In3AlSbAs3 (Amm2)

This crystal was derived from In3AlSb4 (I-42m; itself a constructed crystal) by rearranging the Al and In atoms into a pattern of space group Amm2, then replacing 75% of the Sb by As in an ordered pattern.

Method
The geometry is from r2SCAN (VASP, 450 eV cutoff) under symmetry constraints. Single-point runs followed with the hybrid HSE06 (PySCF). Values from PBEsol (VASP) follow a separate relaxation.

Computing times, on virtual CPUs of a shared Intel Xeon server
Method | k-points | One run
r2SCAN (VASP) | 5×3×3 | not given
r2SCAN (GPAW) | 5×3×3 | not given
PBEsol (VASP) | 5×3×3 | not given
LAK (VASP) | 5×3×3 | not given
MS-PBEl (VASP) | 5×3×3 | not given
HSE06 (PySCF) | 3×2×2 | 24 min on 1 CPU
B3PW91 (PySCF) | 3×2×2 | 27 min on 1 CPU
One run is the wall time to compute the 8-atom cell from scratch, at fixed geometry with those k-points, plus any analysis of its bands, orbitals and charges, which differs between methods.

Spin-orbit coupling is left out of the properties listed below, though the crystal holds Sb.

Structure
The crystal is orthorhombic (Amm2). Its primitive cell in POSCAR format:
In3AlSbAs3
1.0
-3.07 -3.07 0
-3.0539 3.0539 -6.1057
3.0539 -3.0539 -6.1057
Al In As Sb
1 3 3 1
Direct
0 0.5099 0.5099
0 0.9992 0.9992
0.5 0.5031 0.9879
0.5 0.9879 0.5031
0 0.3796 0.8606
0 0.8606 0.3796
0.5 0.8753 0.8753
0.5 0.3844 0.3844

Al has 2 As at 2.48 and 2 Sb at 2.66 Å.

Properties
Property | Method and value
Band gap (eV) | r2SCAN gives 0.29, HSE06 gives 0.43, PBEsol gives 0.00
Formation energy (eV/atom) | r2SCAN gives −0.371, PBEsol gives −0.184
Volume per atom (Å³) | r2SCAN gives 28.62, PBEsol gives 28.44

The r2SCAN gap is so narrow that the bands may be crossed or inverted. The hybrid B3PW91 in the program PySCF disagrees on the band gap, giving 0.88 eV. LAK in the program VASP disagrees on the band gap, giving 0.68 eV.

Stability
At 0 K, PBEsol finds no imaginary vibration at the zone centre. Its r2SCAN energy of mixing from In3AlSb4 and In3AlAs4 in the Amm2 structure is +10 meV/atom.